Relaxed structures from a DFT study of these cases:
- an O vacancy with added H near the interface of amorphous SiO2 on amorphous InGaZnO4
- an O vacancy near the interface of amorphous SiO2 on amorphous InGaZnO4

They can include metastable forms and reference structures, such as a clean host or a free molecule. Learned potentials proposed many of the starting structures, and made any amorphous part.

A periodic cell (Ga20HIn20O149Si35Zn20, charge +2, net moment 1 μB), relaxed in HSE06:
245
Lattice="11 0 0 0 11 0 0 0 26.3236" pbc="T T T"
O 4.769 10.294 0.035
Si 9.321 10.074 0.102
O 7.634 9.958 0.238
O 9.788 0.539 0.409
O 6.739 1.889 0.361
Zn 8.87 2.141 0.501
O 4.681 3.734 0.537
O 1.589 7.484 0.51
Zn 0.455 5.815 0.572
Ga 6.278 0.161 0.713
O 2.182 2.493 0.732
O 2.141 10.427 0.816
In 5.412 5.776 0.87
O 9.546 6.043 0.984
O 6.65 7.44 1.096
O 10.036 9.041 1.159
In 8.617 7.612 1.816
Ga 0.949 8.739 1.879
Zn 3.022 3.87 1.958
O 9.114 3.209 2.108
In 1.896 0.998 2.187
O 1.079 4.734 2.184
O 6.026 10.836 2.488
O 4.326 5.414 2.653
Zn 4.592 9.426 2.692
Ga 10.727 3.601 2.834
O 2.735 8.482 2.837
O 0.027 7.493 3.084
O 0.746 10.269 3.123
O 6.035 2.852 3.232
Zn 7.885 2.464 3.324
O 0.493 2.027 3.371
O 3.488 10.967 3.373
O 3.159 2.567 3.464
O 8.183 8.598 3.585
Zn 3.685 7.008 3.724
Ga 5.556 4.528 3.776
O 7.02 5.626 3.847
Zn 7.426 10.342 3.807
Zn 0.839 5.906 3.861
In 5.014 1.24 4.017
O 8.553 0.89 4.223
Ga 2.229 9.848 4.153
O 5.148 8.265 4.253
O 10.379 4.51 4.481
In 10.621 0.63 4.661
Zn 6.866 7.445 4.723
In 9.961 8.154 4.731
O 2.434 6.153 4.956
Ga 2.516 2.194 5.157
In 8.441 4.978 5.266
O 6.215 10.972 5.28
O 1.69 0.57 5.453
O 4.793 4.621 5.464
O 7.311 3.258 5.709
O 8.562 6.977 5.742
O 2.631 9.038 5.71
O 10.454 9.848 5.688
O 4.204 1.869 5.922
Zn 5.095 9.402 5.943
O 0.212 7.009 6.105
In 7.852 1.251 6.344
O 1.833 3.562 6.285
Zn 10.815 3.632 6.308
Ga 3.152 4.964 6.264
O 10.025 1.852 6.351
Ga 1.932 7.527 6.486
Ga 5.689 3.596 6.754
O 6.227 8.044 6.932
O 9.409 4.838 7.258
In 2.015 10.48 7.285
O 3.212 6.455 7.407
Ga 10.085 6.623 7.528
Zn 9.992 9.841 7.547
Ga 4.5 1.018 7.649
O 4.252 10.192 7.559
O 8.12 10.556 7.577
O 6.099 1.95 7.654
O 3.922 3.92 7.865
O 6.443 4.962 7.879
Zn 5.233 6.701 7.928
Ga 7.535 8.829 7.937
O 1.587 8.573 8.138
O 9.238 8.105 8.231
O 2.73 1.276 8.277
Zn 10.281 1.639 8.356
Ga 2.324 3.058 8.392
O 0.278 10.959 8.431
Ga 8.021 4.162 8.543
O 8.424 2.334 8.569
O 0.504 3.213 8.77
O 0.484 6.095 8.761
In 2.326 7.034 9.42
Ga 6.77 1.687 9.479
O 4.422 7.685 9.501
O 5.048 0.761 9.64
Zn 4.778 4.15 9.716
Ga 10.883 4.668 9.731
O 6.907 9.033 9.706
In 4.767 9.69 9.739
O 9.038 4.966 9.888
Zn 0.795 9.642 9.954
O 3.052 3.102 10.232
O 6.54 3.448 10.186
H 6.823 7.455 10.367
O 2.707 10.124 10.497
O 3.636 5.617 10.569
In 3 1.132 10.716
O 6.582 6.578 10.777
O 10.242 10.491 10.868
O 7.49 0.911 11.003
In 8.26 9.98 10.951
O 1.385 8.031 11.104
Ga 4.793 6.91 11.34
O 0.683 4.95 11.382
Ga 8.166 5.713 11.35
O 9.714 2.575 11.572
Zn 2.554 4.353 11.624
O 9.153 7.129 11.847
Ga 10.561 0.972 11.944
O 4.774 8.759 11.934
O 1.33 1.544 12.104
In 7.65 2.769 12.062
In 0.223 6.916 12.447
O 3.867 0.459 12.482
In 2.743 9.21 12.612
Zn 10.79 3.765 12.685
O 5.682 2.579 12.92
O 7.608 9.516 12.852
O 4.602 6.312 13.096
Si 4.918 1.204 13.436
O 9.936 0.051 13.495
O 2.926 4.457 13.53
O 2.126 7.14 13.518
Ga 5.759 9.185 13.526
Zn 8.549 7.934 13.563
O 10.354 5.402 13.683
O 10.468 8.422 13.766
O 5.986 0.092 13.893
Si 3.236 6.053 13.909
O 1.385 10.287 13.879
Zn 7.937 0.192 13.956
O 8.287 2.11 14.074
In 1.832 1.467 14.187
O 10.952 2.593 14.208
Si 10.838 9.9 14.245
O 6.631 7.747 14.365
In 4.857 3.84 14.495
O 4.066 9.245 14.502
O 3.967 1.905 14.578
O 6.409 5.038 14.893
Si 9.552 2.521 15.037
Si 9.781 5.419 15.19
O 8.565 6.507 15.236
Si 6.901 6.481 15.355
O 3.587 5.849 15.517
O 9.198 3.987 15.61
O 10.38 10.022 15.799
Si 4.065 9.59 16.103
O 1.696 1.739 16.163
O 10.97 5.825 16.175
O 9.728 1.529 16.287
O 5.394 10.447 16.391
O 7.896 10.796 16.456
O 2.784 10.408 16.619
Si 9.504 0.004 16.737
O 4.388 3.769 16.785
O 6.523 6.891 16.868
Si 3.548 5.194 17.017
O 4.244 8.264 16.987
Si 6.505 0.188 17.246
O 6.189 1.792 17.213
Si 2.365 0.844 17.286
O 2.049 4.927 17.507
Si 0.538 5.534 17.642
Si 4.889 2.558 17.833
Si 5.295 7.358 17.806
O 3.689 1.515 17.968
O 4.394 6.029 18.097
O 0.587 6.988 18.331
O 9.875 10.727 18.264
O 1.335 0.626 18.504
O 10.6 4.523 18.474
O 6.538 10.666 18.769
O 5.916 8.11 19.103
Si 10.883 0.617 19.186
O 5.304 3.238 19.226
O 10.13 2.042 19.266
O 2.626 8.078 19.598
Si 10.37 3.551 19.748
Si 1.187 7.361 19.767
Si 5.947 9.587 19.825
O 4.403 9.899 20.203
O 3.145 3.981 20.448
Si 4.736 3.873 20.602
O 1.388 5.998 20.588
O 0.218 8.372 20.557
O 0.078 10.991 20.647
O 0.689 3.49 20.66
O 9.142 4.085 20.673
O 5.277 5.38 20.827
Si 3.37 8.833 20.824
Si 1.797 4.54 21.109
O 6.755 9.691 21.206
Si 0.636 9.691 21.412
O 2.242 9.649 21.644
O 4.099 7.681 21.716
O 5.097 2.961 21.877
Si 5.027 6.402 22.056
Si 8.872 3.947 22.263
O 6.49 6.929 22.431
O 7.622 2.981 22.534
O 1.923 4.665 22.703
Si 6.84 10.327 22.716
O 6.152 0.79 22.794
O 8.93 7.994 22.819
Si 6.176 2.386 22.931
O 10.953 9.666 22.855
O 10.226 3.44 22.977
O 8.555 5.381 22.994
O 8.432 10.561 22.975
Si 7.878 6.85 23.206
O 4.363 5.541 23.284
Si 9.475 9.413 23.405
O 6.203 9.366 23.825
Si 2.928 5.046 23.889
O 5.783 2.84 24.447
Si 10.606 3.457 24.552
O 2.379 6.343 24.703
O 0.757 2.363 24.832
O 2.989 3.697 24.801
O 7.613 6.902 24.813
O 9.615 9.379 25.001
O 2.998 0.919 25.126
O 2.848 9.084 25.064
O 10.918 4.939 25.17
O 9.158 3.187 25.271
Si 2.265 2.366 25.432
In 8.727 5.262 25.622
In 6.221 8.439 25.604
Si 2.775 7.571 25.686
Si 3.169 10.469 25.883
Si 5.963 3.195 26.019
O 4.33 7.268 26.148
O 6.882 4.538 26.236

A periodic cell (Ga20HIn20O149Si35Zn20, charge +1), relaxed in HSE06:
245
Lattice="11 0 0 0 11 0 0 0 26.3236" pbc="T T T"
Si 9.281 10.097 0.102
O 7.588 9.969 0.208
O 4.635 10.31 0.235
O 6.662 1.896 0.349
O 9.707 0.562 0.46
Zn 8.785 2.165 0.633
O 4.614 3.773 0.558
Zn 0.455 5.79 0.601
O 1.561 7.469 0.565
Ga 6.233 0.171 0.727
O 2.107 2.51 0.758
O 1.981 10.434 0.844
In 5.398 5.797 0.929
O 9.561 6.01 1.077
O 6.743 7.388 1.109
O 10.002 9.048 1.144
Ga 0.882 8.797 1.912
Zn 2.99 3.889 1.981
In 8.7 7.592 1.965
In 1.813 1.038 2.229
O 9.045 3.185 2.243
O 1.037 4.747 2.246
O 6.035 10.881 2.507
Zn 4.508 9.497 2.582
O 4.313 5.452 2.691
Ga 10.649 3.651 2.941
O 2.586 8.519 2.868
O 6.017 2.913 3.219
O 10.87 7.552 3.166
O 0.679 10.34 3.171
O 3.44 10.989 3.34
O 3.152 2.571 3.446
O 0.481 2.1 3.492
Zn 7.873 2.56 3.619
Zn 3.6 7.058 3.707
O 8.164 8.598 3.695
Ga 5.551 4.571 3.813
Zn 0.745 5.955 3.885
Zn 7.376 10.35 3.86
In 4.996 1.272 3.971
O 7.007 5.694 4.01
O 5.059 8.326 4.103
Ga 2.183 9.901 4.199
O 8.546 0.841 4.316
O 10.255 4.632 4.534
In 10.615 0.613 4.726
Zn 6.733 7.521 4.746
In 9.911 8.174 4.927
O 2.36 6.205 4.955
Ga 2.511 2.224 5.145
O 6.109 10.98 5.278
O 1.756 0.571 5.464
O 4.746 4.628 5.47
O 7.324 3.202 5.63
In 8.301 5.122 5.558
O 2.677 9.037 5.728
O 10.707 9.808 5.788
O 4.229 1.932 5.915
Zn 4.973 9.412 5.872
O 8.413 7.225 6.045
O 1.816 3.583 6.224
Ga 3.098 4.97 6.24
Zn 10.8 3.678 6.279
O 0.161 6.988 6.287
In 7.862 1.204 6.423
O 10.047 1.871 6.354
Ga 1.903 7.546 6.514
Ga 5.654 3.529 6.715
O 6.057 7.981 6.758
O 9.447 4.835 7.296
O 8.207 10.293 7.266
In 2.067 10.482 7.303
O 3.157 6.428 7.402
Ga 4.566 0.997 7.601
O 6.568 4.974 7.629
Ga 7.631 8.545 7.6
Zn 10.077 9.817 7.644
O 4.284 10.186 7.591
O 6.129 1.917 7.673
Ga 10.228 6.516 7.849
O 3.932 3.934 7.88
Zn 5.183 6.649 7.855
O 1.617 8.561 8.202
O 2.857 1.261 8.324
Zn 10.351 1.652 8.318
O 0.377 0 8.424
O 8.443 2.227 8.543
Ga 2.39 3.027 8.473
O 9.348 8.062 8.481
Ga 7.955 4.093 8.622
O 0.579 3.165 8.727
O 0.553 5.905 8.992
O 6.954 8.783 9.406
In 2.348 6.946 9.454
O 4.433 7.6 9.468
Ga 6.875 1.649 9.656
Zn 4.771 4.13 9.737
In 4.92 9.591 9.691
O 5.236 0.663 9.796
O 9.058 5.025 9.809
Ga 10.838 4.358 9.946
O 6.557 3.497 9.956
Zn 0.961 9.658 9.974
H 6.763 7.246 10.155
O 3.12 3.059 10.294
O 3.665 5.573 10.627
In 8.649 8.948 10.619
O 2.865 10.084 10.591
O 10.198 10.312 10.623
O 6.585 6.47 10.75
In 3.147 1.083 10.791
O 1.447 8 11.13
O 7.794 1.237 11.212
O 10.033 2.765 11.175
Ga 4.837 6.862 11.345
Ga 8.166 5.562 11.407
Ga 10.449 0.955 11.532
O 0.79 4.912 11.485
Zn 2.648 4.298 11.719
O 9.174 7.116 11.67
O 1.255 1.317 11.841
O 4.793 8.714 11.881
In 7.678 3.157 12.162
In 0.274 6.84 12.418
O 7.606 9.338 12.43
In 2.76 9.054 12.64
Zn 10.804 3.735 12.706
O 5.653 2.706 12.788
Zn 7.939 0.267 12.939
O 3.648 0.923 12.858
O 4.644 6.366 13.141
O 9.961 0.056 13.174
Ga 5.846 9.187 13.388
O 6.054 0.068 13.504
Zn 8.55 7.955 13.497
Si 5.073 1.35 13.551
O 3.049 4.431 13.614
O 10.295 5.416 13.65
O 2.142 7.081 13.553
O 10.429 8.407 13.589
O 1.351 10.183 13.804
In 1.754 1.312 13.903
O 8.313 2.076 13.919
Si 3.297 6.037 13.962
Si 10.755 9.912 14.031
O 10.946 2.523 14.135
O 6.766 7.865 14.393
O 4.157 9.274 14.436
In 5.023 3.889 14.571
Si 9.52 2.458 14.935
O 6.483 5.178 14.938
O 4.744 1.933 15.003
Si 9.782 5.382 15.182
O 8.649 6.545 15.333
Si 6.994 6.599 15.414
O 9.178 3.937 15.516
O 3.614 5.928 15.575
O 10.225 10.023 15.558
O 2.021 1.86 15.802
Si 4.15 9.677 16.029
O 0.024 5.682 16.149
O 9.712 1.492 16.202
O 5.455 10.567 16.315
O 2.835 10.48 16.491
O 7.905 10.736 16.703
Si 9.492 10.963 16.65
O 4.492 3.892 16.868
O 6.57 7.016 16.911
Si 2.49 0.982 17.041
O 4.308 8.392 16.983
Si 3.593 5.264 17.067
Si 6.504 0.242 17.314
O 6.317 1.863 17.352
O 2.101 4.954 17.565
Si 0.556 5.472 17.642
Si 4.965 2.62 17.836
Si 5.315 7.461 17.825
O 3.762 1.575 17.864
O 4.405 6.151 18.133
O 10.098 10.653 18.105
O 1.359 0.923 18.185
O 0.5 6.935 18.323
O 10.645 4.439 18.48
O 6.337 10.729 18.842
Si 0.018 0.638 18.998
O 10.136 1.97 19.245
O 5.891 8.159 19.169
O 5.264 3.251 19.289
O 2.516 7.998 19.645
Si 10.384 3.47 19.751
Si 1.05 7.327 19.776
Si 5.819 9.628 19.892
O 4.259 9.848 20.266
O 0.38 10.986 20.418
O 3.117 4.143 20.472
O 0.089 8.38 20.529
Si 4.695 3.902 20.64
O 1.173 5.98 20.642
O 0.688 3.43 20.7
O 9.132 3.983 20.655
O 5.349 5.359 20.908
Si 3.275 8.734 20.874
Si 1.725 4.56 21.145
Si 0.594 9.697 21.342
O 6.605 9.742 21.291
O 4.042 7.598 21.74
O 2.148 9.481 21.754
O 4.97 2.96 21.918
Si 5.019 6.375 22.119
Si 8.812 3.931 22.239
O 7.519 3.02 22.529
O 6.438 6.983 22.54
O 1.874 4.696 22.739
O 10.785 9.869 22.707
O 8.885 8.057 22.824
Si 6.693 10.36 22.803
O 6.024 0.828 22.887
O 8.542 5.42 22.852
Si 6.078 2.427 22.964
O 10.122 3.412 23.028
O 8.28 10.606 23.058
Si 7.888 6.855 23.194
O 4.341 5.506 23.333
Si 9.394 9.498 23.39
Si 2.895 5.03 23.927
O 6.061 9.41 23.931
O 5.713 2.92 24.471
Si 10.526 3.445 24.597
O 2.928 3.665 24.814
O 2.384 6.321 24.777
O 7.681 6.875 24.815
O 0.685 2.351 24.857
O 9.63 9.46 24.979
O 2.804 9.076 25.134
O 2.927 0.902 25.179
O 10.866 4.934 25.193
O 9.103 3.189 25.366
Si 2.191 2.353 25.462
In 6.29 8.382 25.639
In 8.7 5.263 25.735
Si 2.758 7.562 25.755
Si 5.899 3.222 26.05
Si 3.075 10.464 25.964
O 4.325 7.295 26.222
O 6.838 4.548 26.291

A periodic cell (Ga20In20O150Si35Zn20), relaxed in r2SCAN:
245
Lattice="11 0 0 0 11 0 0 0 26.3236" pbc="T T T"
O 4.766 10.276 0.033
Si 9.307 10.035 0.138
O 7.617 9.942 0.198
O 6.732 1.866 0.363
O 9.772 0.506 0.452
O 4.646 3.708 0.544
O 1.532 7.462 0.504
Zn 8.847 2.11 0.584
Zn 0.449 5.756 0.589
Ga 6.28 0.141 0.729
O 2.159 2.489 0.719
O 2.135 10.429 0.792
In 5.385 5.765 0.906
O 9.543 5.977 0.994
O 6.627 7.433 1.152
O 9.976 8.989 1.213
In 8.607 7.503 1.924
Ga 0.894 8.661 1.927
Zn 2.997 3.847 1.972
In 1.908 0.971 2.187
O 9.051 3.175 2.177
O 1.062 4.696 2.196
O 6.044 10.765 2.49
O 4.277 5.372 2.662
Zn 4.591 9.345 2.672
O 2.668 8.413 2.844
Ga 10.691 3.565 2.855
O 6.013 2.82 3.143
O 10.954 7.404 3.1
O 0.741 10.229 3.107
O 3.504 10.89 3.34
O 0.483 1.992 3.36
Zn 7.863 2.419 3.469
O 3.159 2.508 3.452
Zn 3.649 6.959 3.741
O 8.153 8.473 3.716
Ga 5.547 4.485 3.754
Zn 7.395 10.223 3.841
O 7.011 5.609 3.904
Zn 0.812 5.839 3.903
In 5.035 1.184 3.987
O 8.562 0.751 4.21
O 5.123 8.193 4.206
Ga 2.227 9.808 4.17
O 10.365 4.452 4.516
In 10.639 0.54 4.614
In 9.955 8.069 4.814
Zn 6.812 7.371 4.865
O 2.407 6.101 4.979
Ga 2.559 2.152 5.17
In 8.384 4.873 5.34
O 6.175 10.875 5.281
O 1.761 0.508 5.425
O 4.765 4.545 5.428
O 7.293 3.064 5.574
O 2.716 8.957 5.707
O 10.73 9.729 5.675
O 4.271 1.851 5.94
O 8.625 6.88 5.937
Zn 5.011 9.309 5.918
O 0.205 6.94 6.183
In 7.858 1.092 6.345
O 1.832 3.483 6.313
Zn 10.807 3.476 6.289
Ga 3.15 4.909 6.276
O 10.049 1.669 6.378
Ga 1.934 7.475 6.523
Ga 5.642 3.418 6.677
O 6.161 7.903 6.84
O 9.406 4.591 7.27
O 8.225 10.173 7.296
In 2.085 10.409 7.278
O 3.211 6.382 7.446
Zn 10.08 9.974 7.441
Ga 9.977 6.421 7.5
O 6.173 1.792 7.645
O 4.297 10.092 7.609
Ga 4.551 0.918 7.699
O 6.526 4.851 7.658
O 3.966 3.855 7.856
Zn 5.268 6.511 7.908
Ga 7.459 8.624 7.942
O 1.647 8.508 8.169
O 2.781 1.215 8.279
Zn 10.338 1.582 8.441
Ga 2.341 2.995 8.389
O 0.362 10.908 8.436
O 8.466 2.141 8.591
Ga 7.958 3.984 8.551
O 8.693 7.336 8.62
O 0.527 3.133 8.832
O 0.37 6.022 8.782
In 2.296 6.917 9.449
Ga 6.801 1.52 9.539
O 4.669 7.487 9.564
O 5.091 0.691 9.702
Zn 4.764 4.104 9.727
O 6.957 9.189 9.656
Ga 10.797 4.565 9.768
In 4.826 9.559 9.799
O 6.566 3.372 9.959
O 8.927 4.845 9.972
Zn 0.898 9.669 9.993
O 3.082 3.076 10.217
Ga 8.303 6.585 10.317
O 3.576 5.554 10.626
O 2.814 10.095 10.563
In 3.09 1.114 10.79
In 8.467 9.92 10.921
O 10.421 10.654 10.867
O 7.679 0.94 11.095
O 1.404 8.047 11.066
O 6.63 5.979 11.213
O 0.589 5.104 11.36
Ga 4.828 6.767 11.413
O 9.903 2.761 11.474
O 9.15 7.634 11.515
Zn 2.381 4.283 11.555
In 7.836 3.071 11.747
Ga 10.714 1.14 11.963
O 4.779 8.586 12.039
O 1.462 1.775 12.163
O 7.14 5.135 12.352
In 0.164 7.063 12.405
O 3.943 0.538 12.586
O 5.848 2.594 12.565
In 2.752 9.186 12.68
Zn 10.753 4.015 12.754
O 7.523 9.637 12.775
O 4.415 5.863 13.145
O 9.908 0.221 13.422
Si 5.022 1.409 13.396
Zn 8.444 8.004 13.412
Zn 7.902 0.501 13.452
O 2.27 4.405 13.511
O 2.099 7.115 13.504
O 10.105 5.657 13.646
Ga 5.781 9.331 13.557
O 10.307 8.528 13.704
O 1.323 10.255 13.73
O 8.267 2.409 13.886
In 5.563 4.222 13.877
O 6.033 0.285 13.994
Si 2.966 5.837 13.963
Si 10.791 10.012 14.145
In 2.036 2.27 14.174
O 10.907 2.797 14.223
O 6.65 7.769 14.283
O 4.225 2.449 14.391
O 4.099 9.304 14.518
Si 9.467 2.687 14.978
Si 9.722 5.585 15.228
O 6.383 5.249 15.359
O 3.369 5.742 15.53
Si 6.945 6.73 15.517
O 8.597 6.724 15.507
O 9.121 4.141 15.608
O 10.367 10.15 15.713
O 0.049 5.808 16.116
Si 3.992 9.693 16.106
O 9.566 1.625 16.182
O 1.863 2.058 16.152
O 5.35 10.47 16.462
O 2.716 10.594 16.488
O 7.864 10.754 16.554
Si 9.45 0.082 16.655
O 4.376 3.765 16.942
O 6.456 7.376 16.908
Si 3.535 5.139 17.032
O 4.007 8.386 17.049
Si 2.403 1.021 17.227
Si 6.492 0.203 17.294
O 6.236 1.814 17.265
O 2.043 4.922 17.63
Si 0.552 5.563 17.626
Si 5.134 7.522 17.826
Si 4.932 2.575 17.886
O 3.754 1.484 18.018
O 4.391 6.098 18.023
O 9.908 10.827 18.175
O 0.597 7.039 18.292
O 1.313 0.838 18.403
O 10.537 4.617 18.469
O 6.47 10.709 18.84
Si 10.881 0.72 19.108
O 5.693 8.186 19.204
O 10.077 2.118 19.26
O 5.365 3.187 19.325
O 2.616 8.164 19.618
Si 10.325 3.629 19.736
Si 1.183 7.416 19.734
Si 5.858 9.661 19.902
O 3.127 3.983 20.41
O 4.343 10.021 20.367
O 0.176 8.409 20.518
O 0.115 0.045 20.551
O 0.651 3.564 20.641
Si 4.717 3.878 20.625
O 1.407 6.058 20.567
O 9.107 4.145 20.695
O 5.227 5.403 20.842
Si 3.328 8.884 20.891
Si 1.795 4.584 21.072
O 6.727 9.705 21.258
Si 0.576 9.738 21.37
O 2.163 9.652 21.707
O 4.054 7.707 21.761
O 5.02 3.004 21.949
Si 4.999 6.427 22.075
Si 8.834 3.951 22.28
O 6.478 6.941 22.425
O 7.574 2.985 22.521
O 1.93 4.692 22.671
O 6.08 0.8 22.823
O 10.842 9.76 22.787
Si 6.756 10.326 22.776
O 8.9 8 22.858
Si 6.126 2.399 22.957
O 10.18 3.413 22.991
O 8.523 5.376 23.049
O 8.337 10.565 23.105
Si 7.842 6.856 23.241
O 4.363 5.563 23.318
Si 9.428 9.43 23.446
O 6.084 9.345 23.845
Si 2.914 5.052 23.886
O 5.768 2.856 24.474
Si 10.583 3.409 24.569
O 2.344 6.343 24.698
O 0.754 2.322 24.804
O 2.968 3.692 24.781
O 7.565 6.902 24.846
O 9.673 9.363 25.031
O 3.016 0.916 25.106
O 2.832 9.071 25.059
O 10.914 4.897 25.169
O 9.148 3.127 25.313
Si 2.26 2.353 25.422
In 8.707 5.23 25.626
Si 2.736 7.562 25.697
In 6.174 8.435 25.652
Si 3.167 10.463 25.874
Si 5.947 3.179 26.053
O 4.286 7.256 26.18
O 6.87 4.522 26.274
